Relaxed surfaces of Sc3Ir2Cu (P-3m1)

Miller indices refer to the conventional cell with roughly a = 4.6 Å, c = 5.6 Å. A slab's termination, or an adsorbate's site, needn't be the most stable one. Unless it was free, the lattice is the bulk crystal's, which may come from another functional.

A (21-32) slab (8 Cu, 16 Ir and 24 Sc atoms), relaxed in r2SCAN:
48
Lattice="7.2086 0 0 -1.4847 10.5666 0 0 0 24.1201" pbc="T T F"
Sc 5.115 1.01 7.515
Sc 1.855 4.752 7.504
Sc -0.741 8.263 7.457
Ir -0.116 2.851 7.711
Cu 4.327 6.55 7.749
Ir 1.344 9.951 7.779
Sc 0.751 0.628 8.739
Sc 5.058 4.138 8.666
Cu 2.917 2.417 8.799
Ir -0.07 5.988 8.812
Sc 2.147 7.709 8.762
Ir 4.398 9.378 8.821
Ir 2.838 5.259 9.974
Sc 3.583 0.005 10.135
Ir 5.68 1.766 10.107
Sc 0.658 3.52 10.1
Sc 5.007 7.066 10.144
Cu -0.083 8.822 10.091
Cu 5.686 4.66 11.331
Ir 1.416 1.182 11.404
Sc 3.553 2.953 11.375
Sc 0.694 6.465 11.388
Ir 2.802 8.221 11.411
Sc 4.987 10.018 11.409
Sc 6.464 2.359 12.746
Ir 1.392 4.131 12.716
Sc 3.545 5.861 12.711
Ir 5.73 7.658 12.709
Sc 0.63 9.414 12.733
Cu 4.33 0.652 12.79
Sc 2.151 1.792 14.02
Ir 4.337 3.546 14.013
Sc 6.434 5.307 13.985
Cu 1.407 7.057 14.029
Sc 3.525 8.812 13.976
Ir 7.179 0.053 14.146
Cu -0.108 2.895 15.321
Ir 4.135 6.501 15.299
Ir 1.394 9.891 15.308
Sc 2.057 4.685 15.381
Sc -0.823 8.17 15.358
Sc 4.958 1.175 15.454
Ir -0.021 5.928 16.341
Ir 2.924 2.461 16.409
Cu 4.205 9.329 16.371
Sc 0.953 0.561 16.616
Sc 4.902 4.303 16.605
Sc 2.065 7.615 16.664

A (11-21) slab (10 Cu, 20 Ir and 30 Sc atoms), relaxed in r2SCAN:
60
Lattice="7.2086 0 0 1.3773 13.1853 0 0 0 25.4222" pbc="T T F"
Sc 3.654 12.154 7.6
Sc 6.476 2.044 8.145
Ir 1.665 6.883 8.077
Ir 4.465 0.272 8.169
Sc 3.588 8.583 8.156
Cu 1.36 3.727 8.727
Cu 5.578 10.434 8.708
Sc 3.716 5.452 8.794
Sc 7.886 12.064 8.876
Ir 1.326 0.662 9.279
Ir 5.598 7.282 9.312
Sc 7.866 8.883 9.438
Sc 3.557 2.31 9.545
Ir 2.892 10.668 9.781
Ir 5.766 3.968 9.928
Sc 0.638 5.813 10.161
Sc 5.016 12.422 10.377
Cu 5.828 0.971 10.614
Cu 2.799 7.418 10.557
Sc 0.706 2.675 11.002
Sc 5.008 9.218 10.98
Ir 2.844 4.44 11.268
Ir 7.173 10.946 11.266
Sc 5.015 6.119 11.656
Sc 2.114 12.665 11.666
Ir 2.91 1.268 12.033
Ir 7.237 7.82 11.989
Sc 5.018 2.989 12.339
Sc 2.126 9.541 12.322
Cu 7.246 4.794 12.65
Cu 4.256 11.186 12.772
Sc 2.167 6.439 13.1
Sc 6.484 12.992 13.083
Ir 7.214 1.528 13.389
Ir 4.265 8.16 13.434
Sc 2.178 3.315 13.757
Sc 6.486 9.862 13.766
Ir 4.328 5.034 14.157
Ir 1.449 11.541 14.154
Sc 2.21 0.12 14.42
Sc 6.494 6.763 14.442
Cu 4.296 1.824 14.809
Cu 1.493 8.562 14.865
Sc 6.486 3.558 15.045
Sc 3.654 10.168 15.261
Ir 5.736 12.013 15.494
Ir 1.401 5.313 15.642
Sc 6.567 0.485 15.877
Sc 3.636 7.098 15.984
Ir 1.589 2.133 16.143
Ir 5.904 8.699 16.11
Sc 3.616 3.916 16.546
Sc 7.785 10.528 16.628
Cu 5.924 5.547 16.714
Cu 2.933 12.254 16.695
Sc 3.648 0.752 17.278
Ir 5.659 2.524 17.253
Sc 7.914 7.398 17.267
Ir 2.628 9.098 17.345
Sc 0.639 3.827 17.822
